Relaxed crystal structures

TiNb4In (C2/m), relaxed in r2SCAN:
{"group": "C2/m", "cell": {"a": 10.053, "b": 4.74, "c": 5.655, "beta": 125.11}, "sites": [["In", "2a", 0, 0, 0], ["Ti", "2c", 0, 0, 0.5], ["Nb", "4i", 0.3417, 0, 0.5196], ["Nb", "4i", 0.3249, 0, 0.0108]]}
